Relaxed structures: β-Al1.25Ga0.75O3/β-Al0.5Ga1.5O3 on β-Al0.5Ga1.5O3(−201)

Each layer is strained to the substrate's lattice, and an alloy is one ordered cell. In a superlattice, the layers' middles were held while the interfaces relaxed.

A superlattice of the two layers (Al21Ga27O72), relaxed in r2SCAN:
120
Lattice="14.5983 0 0 0 3.007 0 5.8751 0 27.5917" pbc="T T T"
Al 4.974 0 0.041
Al 9.601 0 0
Al 2.354 1.504 0.019
Ga 12.251 1.504 0.015
O 3.295 0 0.996
O 12.931 0 1.038
O 5.633 1.504 0.99
O 10.523 1.504 1.002
O 8.173 0 1.196
O 0.909 1.504 1.214
Ga 14.607 0 1.787
Ga 7.296 1.504 1.784
Ga 3.427 0 2.855
Ga 10.714 1.504 2.873
O 9.831 0 3.449
O 2.555 1.504 3.438
O 5.092 0 3.609
O 7.496 1.504 3.646
O 14.673 0 3.654
O 12.356 1.504 3.69
Al 13.001 0 4.646
Ga 5.755 1.504 4.631
Al 8.418 0 4.651
Ga 1.064 1.504 4.673
O 6.748 0 5.635
O 9.061 1.504 5.612
O 1.729 0 5.692
O 13.922 1.504 5.657
O 11.585 0 5.845
O 4.268 1.504 5.876
Ga 10.707 1.504 6.428
Ga 3.39 0 6.456
Ga 6.838 0 7.494
Ga 14.12 1.504 7.522
O 13.241 0 8.105
O 5.96 1.504 8.075
O 3.48 0 8.316
O 8.499 0 8.258
O 10.905 1.504 8.293
O 15.765 1.504 8.338
Al 11.823 0 9.302
Al 16.409 0 9.3
Ga 4.479 1.504 9.326
Ga 9.164 1.504 9.278
O 5.144 0 10.349
O 10.151 0 10.29
O 2.736 1.504 10.307
O 12.467 1.504 10.258
O 14.996 0 10.494
O 7.671 1.504 10.515
Ga 6.809 0 11.119
Ga 14.112 1.504 11.066
Ga 10.196 0 12.153
Ga 2.949 1.504 12.169
O 9.309 1.504 12.726
O 16.662 0 12.751
O 11.861 0 12.916
O 14.293 1.504 12.93
O 6.955 0 12.979
O 4.613 1.504 12.965
Al 5.275 0 13.916
Al 15.213 0 13.92
Ga 12.529 1.504 13.932
Al 7.919 1.504 13.973
O 8.618 0 14.904
O 13.543 0 14.912
O 6.233 1.504 14.911
O 15.869 1.504 14.885
O 3.839 0 15.106
O 11 1.504 15.167
Al 10.207 0 15.69
Ga 17.528 1.504 15.662
Ga 13.651 0 16.773
Ga 6.345 1.504 16.775
O 5.445 0 17.341
O 12.744 1.504 17.303
O 10.357 0 17.49
O 8.019 1.504 17.533
O 17.641 1.504 17.534
O 15.296 0 17.571
Al 3.993 0 18.509
Al 8.7 0 18.466
Al 11.335 1.504 18.514
Al 15.951 1.504 18.513
O 12.046 0 19.448
O 16.911 0 19.471
O 4.663 1.504 19.461
O 9.658 1.504 19.452
O 7.249 0 19.653
O 14.466 1.504 19.7
Al 13.651 0 20.221
Ga 6.341 1.504 20.215
Ga 17.063 0 21.33
Ga 9.763 1.504 21.322
O 8.859 0 21.881
O 16.162 1.504 21.862
O 13.776 0 22.027
O 18.712 0 22.119
O 6.458 1.504 22.084
O 11.433 1.504 22.081
Al 12.116 0 23.009
Al 7.411 0 23.055
Al 14.744 1.504 23.057
Al 19.366 1.504 23.063
O 5.733 0 24.016
O 15.455 0 23.988
O 8.081 1.504 24.013
O 13.07 1.504 24
O 10.662 0 24.201
O 17.884 1.504 24.256
Al 17.055 0 24.758
Ga 9.761 1.504 24.775
Ga 5.932 0 25.87
Ga 13.162 1.504 25.871
O 12.265 0 26.431
O 19.638 1.504 26.414
O 17.125 0 26.562
O 9.897 1.504 26.645
O 7.576 0 26.664
O 14.813 1.504 26.651
